Relaxed structures from a DFT study of the asymmetric 33.6° grain boundary (-2 -13 5)/(-3 -3 2) (Σ33) in L12 Al3Sc

They can include metastable forms and reference structures, such as a clean host or a free molecule. Learned potentials proposed many of the starting structures, and made any amorphous part.

A form of the boundary (336 Al and 112 Sc atoms), relaxed in r2SCAN:
448
Lattice="13.5538 0 0.0013 0 17.338 0.0029 5.9155 5.9759 33.5385" pbc="T T T"
Al 6.777 0 0
Al 6.777 8.669 0
Sc 10.456 12.039 0.144
Al 10.467 3.365 0.177
Al 0.613 6.726 0.312
Al 0.618 15.408 0.271
Al 4.329 10.119 0.401
Sc 4.315 1.444 0.454
Al 8 13.49 0.547
Al 7.997 4.805 0.624
Sc 11.693 8.19 0.723
Al 11.702 16.865 0.716
Al 1.855 11.564 0.83
Al 1.845 2.91 0.91
Al 5.55 6.256 1.049
Sc 5.545 14.936 1.003
Al 9.216 0.979 1.188
Al 9.225 9.621 1.153
Sc 12.919 4.311 1.338
Al 12.935 13.008 1.252
Al 3.105 7.677 1.466
Al 3.084 16.37 1.456
Al 6.768 2.428 1.639
Sc 6.771 11.087 1.594
Al 10.461 14.457 1.717
Al 10.493 5.755 1.826
Al 0.637 9.121 1.838
Sc 0.622 0.483 1.89
Al 4.317 12.538 2.029
Al 4.31 3.878 2.06
Al 7.994 15.916 2.18
Sc 8.023 7.188 2.256
Al 11.7 10.585 2.278
Al 11.706 1.934 2.364
Al 1.831 5.31 2.514
Sc 1.829 13.963 2.461
Al 5.563 8.646 2.623
Al 5.558 17.349 2.645
Al 9.235 12.041 2.728
Sc 9.238 3.361 2.837
Al 12.982 6.656 2.944
Al 12.926 15.411 2.898
Al 3.078 1.458 3.026
Sc 3.1 10.102 2.987
Al 6.807 13.52 3.168
Al 6.767 4.805 3.296
Al 10.497 8.139 3.34
Sc 10.456 16.869 3.299
Al 0.612 11.55 3.428
Al 14.142 2.973 3.559
Sc 4.329 6.253 3.725
Al 4.288 14.942 3.661
Al 8.021 9.626 3.79
Sc 11.702 12.995 3.824
Al 7.993 1.002 3.898
Al 11.792 4.28 4.1
Al 1.84 7.586 4.134
Al 1.858 16.336 4.091
Al 5.547 11.094 4.204
Sc 5.458 2.45 4.255
Sc 12.973 9.097 4.314
Al 9.254 14.48 4.335
Al 9.262 5.683 4.494
Al 12.92 17.766 4.455
Al 2.939 3.944 4.645
Al 3.052 12.48 4.629
Al 6.78 7.122 4.909
Al 10.489 10.579 4.939
Sc 6.794 15.935 4.853
Al 10.502 1.881 5.054
Al 14.109 13.957 5.094
Al 4.368 8.693 5.2
Al 4.301 17.297 5.159
Sc 8.058 12.093 5.341
Sc 1.853 1.468 5.519
Al 7.939 3.328 5.48
Al 1.783 10.074 5.537
Al 11.825 6.602 5.558
Al 5.51 13.478 5.614
Al 11.688 15.495 5.575
Sc 9.253 8.107 5.909
Al 9.388 16.832 5.906
Al 12.846 11.486 6.032
Al 5.49 4.69 6.222
Al 6.807 9.688 6.285
Al 10.577 13.112 6.347
Sc 14.057 4.51 6.499
Sc 2.963 14.705 6.462
Al 12.753 1.934 6.617
Al 3.022 6.1 6.603
Al 14.138 7.612 6.7
Al 11.833 9.043 6.725
Al 14.064 16.558 6.704
Sc 10.574 4.295 6.815
Sc 4.34 11.101 6.888
Al 1.592 12.217 7.051
Al 3.15 3.345 7.238
Al 7.962 14.549 7.256
Sc 5.512 1.672 7.436
Al 2.956 8.692 7.44
Al 7.975 5.767 7.493
Sc 5.51 7.389 7.534
Al 5.429 16.04 7.496
Al 3.101 17.356 7.479
Sc 12.952 14.13 7.837
Al 7.858 17.403 7.94
Al 10.378 1.504 8.113
Al 8.104 2.996 8.064
Al 7.523 11.676 8.099
Al 5.404 13.449 8.156
Al 7.966 8.591 8.324
Al 10.386 7.25 8.386
Sc 10.241 10.342 8.5
Sc 10.322 15.913 8.465
Al 12.724 5.897 8.747
Al 9.874 13.17 8.72
Al 12.666 3.182 8.899
Al 12.985 11.509 8.9
Al 12.746 17.376 8.884
Al 12.876 8.793 9.055
Al 1.637 15.912 9.198
Sc 1.647 18.964 9.177
Al 1.637 4.464 9.27
Al 1.791 10.22 9.339
Sc 1.714 7.267 9.395
Sc 1.842 13.077 9.568
Al 4.207 3.016 9.739
Al 4.196 5.873 9.689
Al 4.185 8.811 9.799
Al 4.249 17.535 9.815
Al 4.249 11.654 9.887
Al 4.087 14.742 9.851
Sc 6.665 4.462 10.128
Al 6.658 18.918 10.138
Al 6.605 7.283 10.232
Sc 6.674 15.956 10.18
Sc 6.641 10.144 10.324
Al 6.708 13.053 10.389
Al 9.174 3.045 10.568
Al 9.137 5.847 10.554
Al 9.109 17.447 10.577
Al 9.143 8.774 10.736
Al 9.083 11.631 10.767
Al 9.132 14.6 10.791
Al 11.522 4.441 11.031
Sc 11.598 13.074 11.043
Al 11.619 15.966 11.014
Sc 11.564 7.31 11.112
Al 11.58 10.203 11.104
Sc 11.572 18.866 11.064
Al 14.018 3.005 11.476
Al 13.994 5.849 11.503
Al 14.027 14.574 11.482
Al 14.048 17.479 11.455
Al 14.061 8.743 11.57
Al 14.058 11.643 11.582
Sc 2.933 4.456 11.911
Al 2.948 18.915 11.899
Al 2.971 7.318 11.962
Sc 2.95 10.212 12.033
Sc 2.939 16.03 11.987
Al 2.991 13.121 12.057
Al 5.424 2.992 12.351
Al 5.421 5.857 12.383
Al 5.413 8.749 12.448
Al 5.425 14.576 12.435
Al 5.428 17.458 12.392
Al 5.43 11.653 12.462
Al 7.887 4.427 12.796
Al 7.875 16.015 12.847
Sc 7.891 18.886 12.796
Sc 7.877 7.313 12.853
Al 7.873 10.203 12.911
Sc 7.899 13.113 12.92
Al 10.353 17.433 13.24
Al 10.352 2.977 13.25
Al 10.335 5.864 13.258
Al 10.349 8.76 13.305
Al 10.361 11.657 13.297
Al 10.373 14.547 13.281
Sc 12.803 4.424 13.716
Al 12.804 7.305 13.717
Sc 12.817 10.201 13.72
Al 12.808 13.109 13.705
Sc 12.827 16.014 13.675
Al 12.816 18.891 13.688
Al 15.276 2.996 14.121
Al 15.276 5.871 14.136
Al 15.275 17.462 14.143
Al 15.276 8.754 14.178
Al 15.28 11.659 14.178
Al 15.277 14.567 14.158
Al 4.184 4.429 14.565
Sc 4.19 7.312 14.593
Al 4.188 10.207 14.623
Sc 4.197 13.116 14.615
Al 4.197 16.015 14.595
Sc 4.187 18.892 14.569
Al 6.655 2.996 14.999
Al 6.653 5.863 15.023
Al 6.654 14.572 15.04
Al 6.659 17.457 15.016
Al 6.653 8.753 15.05
Al 6.654 11.656 15.062
Sc 9.117 4.429 15.444
Al 9.126 18.886 15.449
Al 9.114 7.31 15.467
Sc 9.116 10.209 15.483
Al 9.137 13.111 15.472
Sc 9.126 16.005 15.455
Al 11.579 2.988 15.898
Al 11.574 5.868 15.901
Al 11.58 8.758 15.9
Al 11.586 11.66 15.886
Al 11.595 14.565 15.885
Al 11.584 17.454 15.882
Al 14.048 4.428 16.334
Sc 14.042 7.306 16.332
Al 14.049 10.205 16.324
Sc 14.049 13.112 16.322
Al 14.055 16.009 16.321
Sc 14.051 18.894 16.328
Al 2.959 2.991 16.768
Al 16.509 5.866 16.771
Al 2.962 8.75 16.773
Al 2.959 11.66 16.768
Al 2.957 14.569 16.762
Al 2.963 17.454 16.766
Sc 5.421 4.425 17.209
Al 5.417 7.31 17.216
Sc 5.423 10.208 17.215
Al 5.423 13.115 17.213
Sc 5.43 16.014 17.205
Al 5.424 18.892 17.203
Al 7.893 14.562 17.637
Al 7.899 17.452 17.636
Al 7.894 20.332 17.639
Al 7.888 5.865 17.655
Al 7.878 8.755 17.652
Al 7.886 11.66 17.651
Al 10.346 4.433 18.088
Sc 10.346 7.315 18.082
Al 10.335 10.209 18.065
Sc 10.357 13.111 18.054
Al 10.358 16.009 18.07
Sc 10.355 18.89 18.093
Al 12.814 5.862 18.521
Al 12.819 8.748 18.497
Al 12.818 11.663 18.475
Al 12.82 14.566 18.486
Al 12.82 17.456 18.514
Al 12.817 20.324 18.538
Al 15.276 7.304 18.942
Sc 15.275 10.204 18.922
Al 15.284 13.113 18.914
Sc 15.283 16.008 18.944
Sc 15.285 4.427 18.968
Al 15.289 18.891 18.972
Al 4.198 5.858 19.394
Al 4.196 8.752 19.379
Al 4.192 11.66 19.359
Al 4.196 14.566 19.359
Al 4.196 17.449 19.401
Al 4.196 20.323 19.416
Al 6.656 4.428 19.849
Al 6.664 10.211 19.831
Sc 6.655 13.119 19.817
Al 6.668 16.015 19.82
Sc 6.669 18.895 19.821
Sc 6.645 7.305 19.862
Al 9.111 11.663 20.24
Al 9.124 14.56 20.232
Al 9.12 5.887 20.297
Al 9.1 8.773 20.256
Al 9.138 17.456 20.279
Al 9.12 20.343 20.287
Sc 11.573 10.206 20.617
Al 11.599 13.117 20.626
Sc 11.581 4.434 20.741
Al 11.597 7.305 20.69
Sc 11.595 16.007 20.684
Al 11.585 18.892 20.741
Al 14.045 5.862 21.145
Al 14.048 8.743 21.102
Al 14.042 11.667 21.075
Al 14.059 14.57 21.089
Al 14.052 17.463 21.154
Al 14.049 20.328 21.186
Sc 16.533 7.289 21.55
Al 16.482 10.199 21.48
Sc 16.522 13.107 21.504
Al 16.525 4.405 21.638
Al 16.502 16.001 21.575
Sc 16.54 18.863 21.626
Al 5.414 11.676 21.955
Al 5.412 14.577 21.967
Al 5.478 17.47 22.033
Al 5.424 5.84 22.082
Al 5.446 8.745 22.055
Al 5.454 20.315 22.061
Al 7.892 13.117 22.433
Sc 7.908 16.009 22.425
Sc 7.901 4.454 22.473
Al 7.853 7.354 22.523
Sc 7.874 10.246 22.494
Al 7.95 18.878 22.505
Al 10.341 8.719 22.746
Al 10.389 11.688 22.77
Al 10.329 14.545 22.801
Al 10.363 5.872 22.96
Al 10.335 17.472 22.983
Al 10.299 20.275 22.969
Al 12.765 10.267 23.148
Sc 12.831 13.176 23.213
Al 12.868 16.036 23.305
Al 12.814 4.402 23.399
Sc 12.798 7.364 23.357
Sc 12.808 18.857 23.409
Al 15.224 5.784 23.722
Al 15.385 8.578 23.686
Al 15.224 11.666 23.65
Al 15.288 14.509 23.738
Al 15.276 17.446 23.848
Al 15.265 20.303 23.798
Sc 17.63 10.242 23.969
Sc 17.758 16.053 24.142
Al 17.681 13.1 24.198
Al 17.835 7.408 24.339
Al 4.282 18.855 24.266
Sc 17.826 4.355 24.36
Al 6.596 14.527 24.482
Al 6.487 11.811 24.637
Al 6.806 20.138 24.638
Al 6.726 5.944 24.653
Al 9.598 10.15 24.817
Al 6.749 17.422 24.79
Sc 9.231 12.977 25.037
Sc 9.151 7.406 25.072
Al 11.506 14.729 25.213
Al 9.087 16.069 25.151
Al 14.068 9.871 25.381
Al 11.95 11.643 25.438
Al 9.095 21.816 25.424
Al 11.369 20.323 25.473
Al 11.615 5.917 25.596
Sc 6.52 9.189 25.7
Al 14.043 7.28 26.041
Sc 13.963 15.931 26.003
Al 11.498 17.553 26.044
Al 16.371 5.964 26.058
Al 16.516 14.628 26.097
Sc 13.961 21.647 26.101
Al 11.511 8.77 26.281
Al 16.323 19.975 26.299
Al 17.881 11.102 26.486
Sc 15.133 12.218 26.649
Sc 8.898 19.024 26.722
Al 5.408 6.761 26.833
Al 7.64 14.276 26.812
Al 5.335 15.708 26.837
Al 16.451 17.22 26.934
Al 6.719 21.386 26.92
Sc 5.416 18.81 27.038
Sc 16.509 8.614 27.075
Al 8.895 10.208 27.19
Al 12.665 13.632 27.251
Al 13.982 18.629 27.315
Al 6.627 11.833 27.505
Al 10.084 6.488 27.631
Sc 10.22 15.213 27.628
Al 13.962 9.842 27.923
Al 7.785 7.825 27.962
Al 17.689 13.246 28
Al 7.648 16.718 27.979
Sc 17.62 21.852 28.018
Al 11.533 19.991 28.057
Sc 11.415 11.227 28.196
Al 15.104 14.626 28.337
Al 15.171 6.023 28.378
Al 5.364 9.362 28.443
Al 8.971 21.439 28.483
Al 8.984 12.741 28.598
Al 12.693 16.197 28.628
Sc 12.679 7.385 28.684
Al 16.42 10.84 28.908
Al 16.533 19.376 28.892
Al 10.21 17.637 29.043
Al 6.553 5.554 29.082
Al 10.219 8.84 29.202
Sc 6.499 14.223 29.223
Al 13.925 12.225 29.333
Sc 14.014 20.87 29.282
Al 17.615 6.984 29.446
Al 17.633 15.733 29.403
Al 7.681 19.039 29.437
Al 11.479 22.318 29.639
Sc 7.771 10.325 29.713
Al 11.451 13.693 29.747
Sc 15.143 17.066 29.812
Al 15.185 8.378 29.876
Al 5.331 20.347 29.978
Al 18.86 11.77 30.109
Sc 9.016 6.451 30.238
Al 8.975 15.181 30.197
Al 12.706 18.514 30.241
Al 12.665 9.799 30.369
Al 16.395 21.861 30.511
Al 6.546 7.909 30.639
Sc 16.373 13.218 30.55
Al 6.49 16.663 30.593
Sc 10.235 19.958 30.7
Al 10.237 11.279 30.809
Al 13.914 5.971 30.892
Al 13.909 14.673 30.914
Al 17.641 18.01 31.023
Sc 17.644 9.356 31.076
Al 7.766 21.385 31.173
Al 7.772 12.735 31.259
Sc 11.449 16.132 31.281
Al 11.478 7.404 31.357
Al 15.156 10.782 31.507
Al 15.162 19.441 31.477
Sc 18.85 22.837 31.647
Al 18.835 14.199 31.699
Al 8.979 17.565 31.711
Al 9.011 8.862 31.82
Sc 12.701 12.232 31.943
Al 12.704 20.891 31.898
Al 16.388 6.949 32.081
Al 16.367 15.642 32.071
Sc 6.553 19.009 32.199
Al 6.538 10.311 32.285
Al 10.256 22.34 32.349
Al 10.248 13.698 32.384
Sc 13.928 8.384 32.534
Al 13.922 17.064 32.488
Al 17.627 20.409 32.627
Al 17.617 11.756 32.707
Al 7.77 6.455 32.821
Sc 7.779 15.129 32.814
Al 11.476 18.514 32.913
Al 11.472 9.83 32.99
Al 15.143 13.2 33.136
Sc 15.157 21.876 33.083
Al 18.859 16.594 33.225
Al 18.855 7.912 33.266
Sc 9.016 11.281 33.393
Al 9.006 19.955 33.36

A form of the boundary (333 Al and 111 Sc atoms), relaxed in r2SCAN:
444
Lattice="13.5538 0 -0.0088 0 17.338 0.0018 1.8413 -1.6315 33.1608" pbc="T T T"
Al 0 0 0
Sc 0 8.669 0
Al 3.696 3.384 0.146
Al 3.702 12.03 0.168
Al 7.394 6.75 0.282
Sc 7.391 15.402 0.296
Al 11.08 1.446 0.427
Al 11.092 10.106 0.425
Sc 1.226 4.83 0.585
Al 1.24 13.481 0.589
Al 4.93 8.191 0.745
Al 4.929 16.859 0.726
Al 8.616 2.899 0.866
Sc 8.628 11.548 0.866
Al 12.317 6.263 1.017
Al 12.329 14.924 1.015
Sc 2.459 0.983 1.155
Al 2.475 9.629 1.186
Al 6.16 4.348 1.313
Al 6.158 12.982 1.325
Sc 9.859 7.705 1.448
Al 9.852 16.37 1.446
Al 13.544 2.417 1.577
Al 13.574 11.075 1.608
Al 3.703 5.797 1.765
Sc 3.698 14.436 1.759
Al 7.386 0.485 1.882
Al 7.394 9.15 1.897
Sc 11.08 3.851 2.021
Al 11.102 12.518 2.018
Al 1.246 7.232 2.197
Al 1.235 15.899 2.171
Al 4.931 1.943 2.305
Sc 4.924 10.577 2.38
Al 8.623 5.299 2.471
Al 8.617 13.95 2.461
Sc 12.312 0.008 2.592
Al 12.343 8.665 2.608
Al 2.447 3.406 2.764
Al 2.477 12.033 2.808
Sc 6.169 6.753 2.928
Al 6.154 15.399 2.892
Al 9.868 10.111 3.038
Al 9.843 1.445 3.057
Al 13.545 4.83 3.209
Sc 13.572 13.485 3.208
Al 3.687 16.875 3.309
Al 3.709 8.194 3.421
Sc 7.374 2.896 3.503
Al 7.389 11.544 3.507
Al 11.09 6.245 3.626
Al 11.091 14.922 3.611
Al 1.222 0.987 3.762
Sc 1.267 9.626 3.803
Al 4.933 4.377 3.962
Al 4.915 12.958 3.98
Al 8.633 7.703 4.075
Sc 8.594 16.351 4.054
Al 12.34 2.419 4.18
Al 12.382 11.077 4.207
Sc 2.471 5.802 4.388
Al 2.458 14.44 4.363
Al 6.133 0.487 4.504
Al 6.174 9.141 4.558
Sc 9.883 12.513 4.599
Al 9.825 3.845 4.662
Al 13.572 7.218 4.795
Al 13.548 15.927 4.768
Sc 3.684 1.994 4.865
Al 7.404 5.285 5.128
Al 3.683 10.572 5.115
Al 7.365 13.916 5.101
Al 11.057 -0.017 5.199
Sc 11.111 8.677 5.191
Sc 4.88 15.394 5.432
Al 1.217 3.424 5.452
Al 1.279 12.043 5.491
Al 4.913 6.782 5.631
Al 8.547 1.388 5.681
Al 8.683 10.114 5.704
Sc 12.284 4.781 5.822
Al 12.346 13.464 5.817
Al 2.465 16.934 5.908
Al 6.1 2.929 6.151
Al 2.484 8.121 6.213
Sc 6.155 11.499 6.167
Al 9.857 14.9 6.194
Al 9.854 6.219 6.252
Sc 13.559 0.971 6.386
Al 13.648 9.674 6.39
Al 11.048 2.326 6.59
Al 3.667 4.52 6.669
Sc 7.425 7.717 6.687
Al 11.259 11.109 6.722
Al 7.26 16.294 6.714
Al 3.722 13.012 6.794
Sc 1.208 14.563 6.933
Al 4.841 0.534 7.046
Al 1.207 5.751 7.006
Al 12.276 7.254 7.222
Al 4.92 9.023 7.344
Al 8.624 12.469 7.25
Al 12.264 15.89 7.266
Al 2.53 2.028 7.405
Sc 8.596 3.716 7.393
Al 6.174 5.338 7.657
Al 6.112 13.959 7.767
Sc 9.812 -0.109 7.872
Al 9.942 8.604 7.894
Sc 2.486 10.591 7.917
Al 3.717 15.6 7.994
Al 7.086 1.21 8.18
Al 13.6 12.082 8.153
Al 7.587 10.075 8.281
Sc 11.088 13.575 8.458
Al 10.985 4.922 8.594
Al 8.513 14.816 8.574
Al 1.59 -0.218 8.746
Al 8.646 6.265 8.766
Sc 4.906 3.205 8.899
Sc 13.397 3.324 8.963
Al 10.175 10.971 9.002
Al 10.641 2.275 9.055
Sc 12.761 9.351 9.064
Al 12.557 0.441 9.155
Al 13.279 6.297 9.287
Al 2.012 7.89 9.268
Al 2.402 13.481 9.303
Al 2.236 4.953 9.385
Al 13.547 14.835 9.503
Sc 4.574 6.481 9.847
Sc 4.812 12.109 9.827
Al 2.322 2.201 9.896
Sc 4.54 0.432 10.019
Al 4.427 9.305 9.979
Al 7 7.931 10.197
Al 4.779 14.956 10.183
Al 6.934 4.925 10.32
Al 7.216 16.573 10.346
Al 7.145 13.651 10.523
Al 7.095 2.087 10.569
Al 7.189 10.897 10.665
Al 9.562 0.682 10.889
Sc 9.497 3.7 10.989
Sc 9.496 9.265 10.955
Al 9.55 12.323 11.04
Al 9.607 6.485 11.091
Sc 9.556 15.143 11.092
Al 12.029 4.947 11.337
Al 12 2.123 11.377
Al 11.992 7.87 11.434
Al 11.913 10.758 11.39
Al 11.967 13.649 11.371
Al 12.009 16.457 11.402
Sc 0.873 12.167 11.526
Al 0.887 9.297 11.586
Sc 0.883 0.562 11.685
Al 0.866 3.504 11.752
Sc 0.918 6.407 11.777
Al 0.974 15.02 11.885
Al 3.389 4.913 12.033
Al 3.356 7.828 12.108
Al 3.359 10.747 12.071
Al 3.397 13.556 12.119
Al 3.424 1.99 12.245
Al 3.371 16.439 12.22
Al 5.813 6.401 12.545
Al 5.846 0.633 12.636
Sc 5.832 3.525 12.635
Sc 5.821 9.28 12.588
Al 5.812 12.189 12.655
Sc 5.876 15.097 12.71
Al 8.311 2.101 13.097
Al 8.266 4.996 13.121
Al 8.277 7.858 13.118
Al 8.315 10.733 13.15
Al 8.312 16.573 13.123
Al 8.306 13.651 13.155
Sc 10.774 0.64 13.56
Al 10.775 3.533 13.558
Sc 10.77 6.406 13.592
Al 10.773 9.307 13.577
Sc 10.782 12.2 13.617
Al 10.797 15.086 13.594
Al 13.247 10.739 13.918
Al 13.256 13.621 13.938
Al 13.241 2.073 13.953
Al 13.239 4.971 13.98
Al 13.229 7.876 13.952
Al 13.251 16.513 13.964
Sc 2.136 9.287 14.319
Al 2.139 12.161 14.323
Al 2.132 0.616 14.375
Sc 2.151 3.525 14.351
Al 2.145 6.408 14.362
Sc 2.167 15.043 14.415
Al 4.606 2.076 14.819
Al 4.595 4.982 14.778
Al 4.594 7.846 14.769
Al 4.588 10.739 14.774
Al 4.605 13.609 14.825
Al 4.6 16.523 14.828
Sc 7.073 0.64 15.25
Al 7.065 3.53 15.266
Sc 7.055 6.414 15.256
Al 7.052 9.297 15.262
Sc 7.073 12.186 15.269
Al 7.07 15.085 15.3
Al 9.538 2.09 15.727
Al 9.531 4.972 15.743
Al 9.53 7.86 15.74
Al 9.541 16.538 15.739
Al 9.541 10.743 15.758
Al 9.542 13.637 15.756
Al 12.005 0.641 16.153
Sc 12.004 3.531 16.169
Al 12.014 6.419 16.192
Sc 12.003 9.302 16.177
Al 12.022 12.183 16.18
Sc 12.017 15.08 16.156
Al 14.464 -0.814 16.572
Al 14.461 2.084 16.573
Al 14.461 4.971 16.602
Al 14.464 7.855 16.572
Al 14.467 10.739 16.551
Al 14.467 13.626 16.58
Sc 3.356 0.63 17.006
Al 3.352 3.527 16.982
Sc 3.371 6.408 16.986
Al 3.36 9.291 16.97
Sc 3.37 12.179 16.993
Al 3.368 15.069 17.009
Al 5.832 -0.828 17.423
Al 5.832 2.073 17.407
Al 5.832 4.967 17.405
Al 5.843 7.85 17.422
Al 5.843 10.738 17.42
Al 5.836 13.62 17.435
Al 8.304 0.625 17.862
Sc 8.301 3.524 17.893
Al 8.322 6.413 17.9
Sc 8.318 9.296 17.906
Al 8.309 12.18 17.896
Sc 8.301 15.07 17.912
Al 10.774 -0.813 18.334
Al 10.769 2.101 18.337
Al 10.767 13.634 18.343
Al 10.785 4.971 18.388
Al 10.78 7.864 18.394
Al 10.778 10.728 18.384
Sc 13.206 0.666 18.747
Al 13.234 3.549 18.839
Sc 13.237 6.423 18.843
Al 13.228 9.302 18.8
Sc 13.222 12.185 18.811
Al 13.241 15.094 18.787
Al 2.123 -0.803 19.198
Al 2.117 2.089 19.224
Al 2.126 4.971 19.244
Al 2.145 7.834 19.21
Al 2.135 10.739 19.182
Al 2.132 13.637 19.209
Sc 4.592 3.51 19.545
Al 4.577 0.624 19.568
Al 4.601 6.403 19.585
Sc 4.603 9.304 19.57
Al 4.598 12.177 19.605
Sc 4.599 15.07 19.603
Al 7.061 -0.863 20.039
Al 7.068 2.059 20.007
Al 7.058 4.977 20.012
Al 7.097 7.852 20.044
Al 7.107 10.714 20.041
Al 7.062 13.609 20.066
Sc 9.497 0.613 20.452
Al 9.562 3.521 20.507
Sc 9.542 12.185 20.528
Al 9.527 15.077 20.526
Sc 9.552 6.43 20.574
Al 9.56 9.308 20.617
Al 12.003 -0.729 20.942
Al 11.949 13.72 20.917
Al 11.976 2.154 21.044
Al 12.015 4.963 21.092
Al 12.017 7.882 21.055
Al 11.985 10.797 21.129
Al 14.399 0.69 21.277
Sc 14.455 9.303 21.385
Al 14.507 12.206 21.41
Sc 14.49 15.148 21.477
Sc 14.501 3.543 21.636
Al 14.487 6.413 21.576
Al 3.382 7.839 21.729
Al 3.365 -0.747 21.76
Al 3.406 2.061 21.791
Al 3.461 4.952 21.772
Al 3.344 10.763 21.825
Al 3.373 13.587 21.785
Sc 5.817 0.567 22.07
Al 5.823 3.387 22.122
Al 5.766 9.225 22.072
Sc 5.877 6.445 22.207
Sc 5.877 12.01 22.173
Al 5.811 15.028 22.273
Al 8.185 4.813 22.497
Al 8.229 2.059 22.639
Al 8.279 13.623 22.593
Al 8.157 -0.863 22.816
Al 8.44 10.785 22.842
Al 10.595 0.754 22.979
Al 8.374 7.779 22.965
Sc 10.833 15.278 23.143
Al 10.946 6.405 23.184
Sc 10.562 3.601 23.336
Sc 10.8 9.229 23.315
Al 13.051 13.509 23.266
Al 1.827 0.875 23.659
Al 13.137 10.757 23.777
Al 12.971 2.229 23.859
Al 13.362 7.82 23.894
Al 2.095 9.413 23.875
Al 2.817 15.269 24.007
Sc 2.612 6.359 24.098
Al 4.733 13.435 24.107
Al 5.199 4.739 24.16
Sc 1.976 12.386 24.199
Sc 10.468 12.505 24.264
Al 6.727 9.445 24.396
Al 13.784 15.928 24.416
Al 6.861 0.894 24.588
Al 4.389 10.788 24.568
Sc 4.285 2.135 24.705
Al 7.787 5.635 24.881
Al 1.774 3.628 25.009
Al 8.287 14.5 24.982
Al 11.657 0.11 25.168
Sc 12.887 5.119 25.246
Al 5.432 7.106 25.268
Sc 5.562 15.819 25.29
Al 9.261 1.751 25.395
Al 9.2 10.372 25.505
Al 10.454 6.687 25.818
Sc 6.777 11.994 25.769
Al 12.844 13.682 25.757
Al 3.109 -0.18 25.896
Al 6.75 3.241 25.912
Al 3.097 8.456 25.94
Al 10.532 15.176 26.116
Sc 14.165 1.147 26.229
Al 14.166 9.959 26.157
Al 8.113 -0.584 26.448
Al 11.652 2.698 26.369
Al 4.114 4.601 26.44
Sc 7.949 7.993 26.475
Al 11.706 11.19 26.493
Al 4.326 13.384 26.572
Al 1.726 6.036 26.772
Sc 1.815 14.739 26.776
Al 12.89 7.589 26.949
Al 5.52 9.491 26.91
Al 5.516 0.81 26.968
Sc 9.219 4.211 26.995
Al 9.273 12.781 27.012
Al 12.909 -1.224 27.254
Al 3.028 2.246 27.345
Sc 3.09 10.929 27.34
Al 6.69 5.596 27.458
Al 10.461 8.928 27.531
Al 6.827 14.322 27.481
Sc 10.493 0.316 27.73
Al 14.094 3.667 27.672
Al 14.157 12.286 27.71
Al 11.69 5.138 28.047
Sc 4.263 7.032 27.972
Al 7.969 10.425 28.034
Al 4.316 15.727 27.963
Al 8.009 1.794 28.061
Sc 11.69 13.716 28.297
Al 1.826 -0.217 28.394
Al 1.801 8.492 28.367
Al 5.549 11.865 28.5
Sc 5.491 3.197 28.563
Al 9.199 6.569 28.605
Al 9.24 15.223 28.658
Al 12.916 1.27 28.799
Sc 12.903 9.908 28.774
Al 2.991 4.633 28.955
Al 3.033 13.291 28.982
Sc 6.78 -0.641 29.108
Al 6.74 8.007 29.087
Al 10.458 2.752 29.182
Al 10.441 11.333 29.201
Sc 14.106 6.084 29.359
Al 14.151 14.723 29.4
Al 4.283 9.464 29.536
Al 4.283 0.788 29.551
Al 7.984 4.166 29.655
Al 11.664 7.516 29.741
Sc 8 12.814 29.659
Al 11.687 -1.165 29.853
Sc 1.801 2.225 29.954
Al 1.829 10.88 29.953
Al 5.506 5.599 30.124
Al 5.531 14.265 30.105
Sc 9.204 8.957 30.234
Al 9.219 0.311 30.27
Al 12.896 3.677 30.354
Al 12.927 12.304 30.398
Al 3.031 7.045 30.555
Sc 3.061 15.702 30.57
Al 6.756 1.76 30.701
Al 6.751 10.411 30.691
Sc 10.45 5.133 30.782
Al 10.442 13.767 30.857
Al 14.138 -0.189 30.991
Al 14.128 8.478 30.966
Al 4.272 3.192 31.145
Sc 4.293 11.859 31.141
Al 7.98 6.56 31.265
Al 7.988 15.225 31.28
Sc 11.675 1.274 31.404
Al 11.67 9.913 31.398
Al 1.8 4.635 31.554
Al 1.829 13.293 31.585
Al 5.522 -0.66 31.716
Sc 5.515 8.005 31.715
Al 9.215 2.728 31.837
Al 9.213 11.362 31.849
Al 12.898 6.081 31.976
Sc 12.914 14.727 32.007
Al 3.045 0.786 32.147
Al 3.056 9.447 32.145
Sc 6.746 4.162 32.296
Al 6.757 12.811 32.296
Al 10.445 -1.149 32.437
Al 10.443 7.519 32.417
Al 14.133 2.229 32.573
Sc 14.147 10.88 32.577
Al 4.282 5.604 32.737
Al 4.293 14.264 32.735
Sc 7.982 0.308 32.866
Al 7.979 8.96 32.88
Al 11.671 3.68 32.994
Al 11.677 12.326 33.017
